Relaxed structures: Fd-3m Ge(100) on R-3 Ba2BiSbO6(01-12)

5 cells of Ge(100) on 2 of Ba2BiSbO6(01-12), with [031] along [2-201]; the film is strained by −4.1% and −4.9% in the plane and +4.0% along its normal. The learned potential PET-MAD placed the film on the substrate, for up to three pairs of terminations. DFT then relaxed up to 6 Å on each side of the interface, with the rest of the substrate held and the rest of the film rigid, and the same atoms of each slab alone.

The strained slab of Fd-3m Ge(100) alone (Ge80H10), relaxed in r2SCAN+rVV10:
90
Lattice="6.0145 6.0659 0 -6.0145 6.0659 0 0 0 38.4" pbc="T T F"
Ge -1.222 4.786 7.719
Ge -4.532 6.663 7.685
Ge -0.121 7.964 7.772
Ge -1.971 2.457 8.439
Ge 2.187 2.842 8.528
Ge -0.364 0.853 9.323
Ge -2.921 5.668 9.326
Ge 1.79 8.22 9.308
Ge -1.566 9.17 9.347
Ge 0.578 4.436 9.377
Ge 4.887 5.068 10.74
Ge 1.356 6.277 10.755
Ge -3.619 3.933 10.863
Ge -2.257 7.383 10.896
Ge 0.075 2.635 10.96
Ge 1.942 2.011 12.337
Ge -1.793 3.273 12.325
Ge 3.122 5.665 12.285
Ge -0.416 6.863 12.32
Ge 0.61 10.552 12.334
Ge 2.499 3.851 13.778
Ge -1.109 5.064 13.778
Ge -4.718 6.278 13.778
Ge 3.702 7.491 13.778
Ge 0.094 8.704 13.778
Ge -0.507 0.818 15.254
Ge 0.695 4.458 15.254
Ge -2.913 5.671 15.254
Ge 1.898 8.097 15.254
Ge -1.71 9.311 15.254
Ge 0.094 2.638 16.721
Ge -3.515 3.851 16.721
Ge 4.905 5.064 16.721
Ge 1.296 6.277 16.721
Ge -2.312 7.491 16.721
Ge 1.898 2.031 18.197
Ge -1.71 3.245 18.197
Ge 3.101 5.671 18.197
Ge -0.507 6.884 18.197
Ge 0.696 10.524 18.197
Ge 2.499 3.851 19.664
Ge -1.109 5.064 19.664
Ge -4.718 6.278 19.664
Ge 3.702 7.491 19.664
Ge 0.094 8.704 19.664
Ge -0.507 0.818 21.139
Ge 0.695 4.458 21.139
Ge -2.913 5.671 21.139
Ge 1.898 8.097 21.139
Ge -1.71 9.311 21.139
Ge 0.094 2.638 22.606
Ge -3.515 3.851 22.606
Ge 4.905 5.064 22.606
Ge 1.296 6.277 22.606
Ge -2.312 7.491 22.606
Ge 1.898 2.031 24.082
Ge -1.71 3.245 24.082
Ge 3.101 5.671 24.082
Ge -0.507 6.884 24.082
Ge 0.696 10.524 24.082
Ge 2.504 3.85 25.546
Ge -1.105 5.063 25.546
Ge -4.713 6.276 25.546
Ge 3.707 7.49 25.546
Ge 0.098 8.703 25.546
Ge -0.503 0.815 27.018
Ge 0.7 4.455 27.018
Ge -2.909 5.668 27.018
Ge 1.903 8.094 27.018
Ge -1.706 9.307 27.018
Ge 0.101 2.634 28.475
Ge -3.508 3.848 28.475
Ge 4.912 5.061 28.475
Ge 1.304 6.274 28.475
Ge -2.305 7.487 28.475
Ge 1.914 2.05 29.915
Ge -1.694 3.263 29.915
Ge 3.117 5.689 29.915
Ge -0.492 6.902 29.915
Ge 0.711 10.542 29.915
H 2.298 3.178 30.845
H -1.311 4.391 30.845
H -4.92 5.605 30.845
H 3.501 6.818 30.845
H -0.108 8.031 30.845
H -2.075 2.176 30.896
H 2.736 4.602 30.896
H -0.873 5.816 30.896
H -4.481 7.029 30.896
H 0.33 9.455 30.896

The interface (Ba20Bi10Ge80H10O60Sb10), relaxed in r2SCAN+rVV10:
190
Lattice="6.0145 6.0659 0 -6.0145 6.0659 0 0 0 60.48" pbc="T T F"
O -3.176 8.734 7.504
O 2.839 8.734 7.504
Ba -3.183 6.199 7.679
Ba 2.831 6.199 7.679
Sb 2.83 3.022 9.386
O -1.839 4.534 9.364
O 1.449 4.496 9.361
O 4.176 4.534 9.364
Bi -0.179 6.042 9.406
Bi 5.836 6.042 9.406
Sb 2.83 9.088 9.386
O 1.449 10.562 9.361
O 1.477 1.519 9.712
O -1.808 7.603 9.712
O 1.477 7.585 9.712
O 4.206 7.603 9.712
Ba -0.185 3.008 11.396
O -3.172 3.269 11.38
O 2.843 3.269 11.38
Ba -0.185 9.074 11.396
O -0.163 5.77 11.546
Ba -3.2 6.026 11.526
Ba 2.814 6.026 11.526
O -0.162 11.836 11.546
O 1.102 1.538 13.382
O -1.702 7.316 13.411
O 4.312 7.316 13.411
O 1.102 7.604 13.382
Bi 2.852 3.033 13.599
Sb -0.155 6.066 13.599
Sb 5.859 6.066 13.599
Bi 2.852 9.099 13.599
O -1.412 4.528 13.816
O -4.622 4.816 13.787
O 1.392 4.816 13.787
O -1.412 10.594 13.816
O -0.152 0.288 15.576
O -0.152 6.354 15.576
Ba -0.139 3.033 15.741
Ba -3.127 6.066 15.728
Ba 2.887 6.066 15.728
Ba -0.139 9.099 15.741
O -3.114 8.811 15.893
O 2.9 8.811 15.893
O 1.356 4.283 17.682
O -1.853 4.571 17.653
O 4.161 4.571 17.653
O 1.356 10.349 17.682
Sb 2.904 3.033 17.87
Bi -0.103 6.066 17.87
Bi 5.911 6.066 17.87
Sb 2.904 9.099 17.87
O -1.563 1.783 18.058
O -4.368 7.561 18.087
O 1.647 7.561 18.087
O -1.563 7.849 18.058
O -3.107 3.321 19.847
O 2.907 3.321 19.847
Ba -0.068 3.033 19.999
Ba -3.094 6.066 20.012
Ba 2.92 6.066 20.012
Ba -0.068 9.099 19.999
O -0.055 5.778 20.163
O -0.055 11.844 20.163
O 1.205 1.538 21.924
O 1.205 7.604 21.924
O -1.599 7.316 21.953
O 4.415 7.316 21.953
Bi 2.955 3.033 22.141
Sb -0.052 6.066 22.141
Sb 5.963 6.066 22.141
Bi 2.955 9.099 22.141
O -4.519 4.816 22.329
O 1.496 4.816 22.329
O -1.309 4.528 22.358
O -1.309 10.594 22.358
O -0.091 0.304 24.208
Ba -3.03 6.081 24.211
Ba 3.003 6.117 24.197
O -0.021 6.277 24.207
O -3.087 8.805 24.339
Ba -0.023 9.094 24.29
Ba -0.055 3.06 24.379
O 3.063 8.931 24.352
O 1.506 10.584 25.894
O 4.34 4.469 26.024
O 1.634 4.383 26.139
O -1.777 4.645 26.161
Sb -3.098 3.147 26.329
O -1.586 7.636 26.307
O 1.579 7.735 26.302
Sb -2.987 9.049 26.293
Bi -5.995 6.048 26.398
Bi -0.07 6.105 26.371
O -1.715 1.747 26.534
O -4.284 7.538 26.495
Ba 2.891 5.989 27.874
O -3.345 3.748 28.26
O -2.819 9.078 28.315
Ba -2.91 6.327 28.448
Ge 0.23 4.116 29.67
Ge 4.999 5.588 30.001
Ge -2.118 9.361 30.023
Ge 2.245 9.412 29.995
Ge 1.185 7.104 30.172
Ge -1.653 3.831 31.241
Ge 1.782 3.03 31.279
Ge -0.694 7.763 31.444
Ge 0.838 11.108 31.37
Ge 3.159 6.413 31.506
Ge -1.273 5.784 32.741
Ge -4.655 7.071 32.689
Ge 3.805 8.235 32.917
Ge 2.436 4.652 32.956
Ge 0.082 9.466 32.967
Ge -0.408 1.535 34.317
Ge 0.567 5.255 34.301
Ge -2.966 6.446 34.308
Ge 1.941 8.829 34.339
Ge -1.752 10.082 34.367
Ge 0.079 3.396 35.783
Ge -3.529 4.609 35.783
Ge 4.891 5.822 35.783
Ge 1.282 7.036 35.783
Ge -2.326 8.249 35.783
Ge 1.884 2.79 37.259
Ge -1.725 4.003 37.259
Ge 3.087 6.429 37.259
Ge -0.522 7.642 37.259
Ge 0.681 11.282 37.259
Ge 2.485 4.609 38.726
Ge -1.124 5.822 38.726
Ge -4.732 7.036 38.726
Ge 3.688 8.249 38.726
Ge 0.079 9.462 38.726
Ge -0.522 1.576 40.202
Ge 0.681 5.216 40.202
Ge -2.927 6.429 40.202
Ge 1.884 8.855 40.202
Ge -1.725 10.069 40.202
Ge 0.079 3.396 41.669
Ge -3.529 4.609 41.669
Ge 4.891 5.822 41.669
Ge 1.282 7.036 41.669
Ge -2.326 8.249 41.669
Ge 1.884 2.79 43.144
Ge -1.725 4.003 43.144
Ge 3.087 6.429 43.144
Ge -0.522 7.642 43.144
Ge 0.681 11.282 43.144
Ge 2.485 4.609 44.611
Ge -1.124 5.822 44.611
Ge -4.732 7.036 44.611
Ge 3.688 8.249 44.611
Ge 0.079 9.462 44.611
Ge -0.522 1.576 46.087
Ge 0.681 5.216 46.087
Ge -2.927 6.429 46.087
Ge 1.884 8.855 46.087
Ge -1.725 10.069 46.087
Ge 0.084 3.395 47.551
Ge -3.525 4.608 47.551
Ge 4.896 5.821 47.551
Ge 1.287 7.035 47.551
Ge -2.322 8.248 47.551
Ge 1.888 2.786 49.023
Ge -1.72 3.999 49.023
Ge 3.091 6.426 49.023
Ge -0.517 7.639 49.023
Ge 0.685 11.279 49.023
Ge 2.492 4.606 50.48
Ge -1.116 5.819 50.48
Ge -4.725 7.032 50.48
Ge 3.695 8.245 50.48
Ge 0.087 9.458 50.48
Ge -0.506 1.594 51.92
Ge 0.697 5.234 51.92
Ge -2.912 6.447 51.92
Ge 1.9 8.874 51.92
Ge -1.709 10.087 51.92
H -0.122 2.723 52.85
H -3.731 3.936 52.85
H 0.316 4.147 52.901
H 4.689 5.149 52.85
H -3.293 5.361 52.901
H 1.08 6.363 52.85
H 5.128 6.574 52.901
H -2.528 7.576 52.85
H 1.519 7.787 52.901
H -2.09 9 52.901
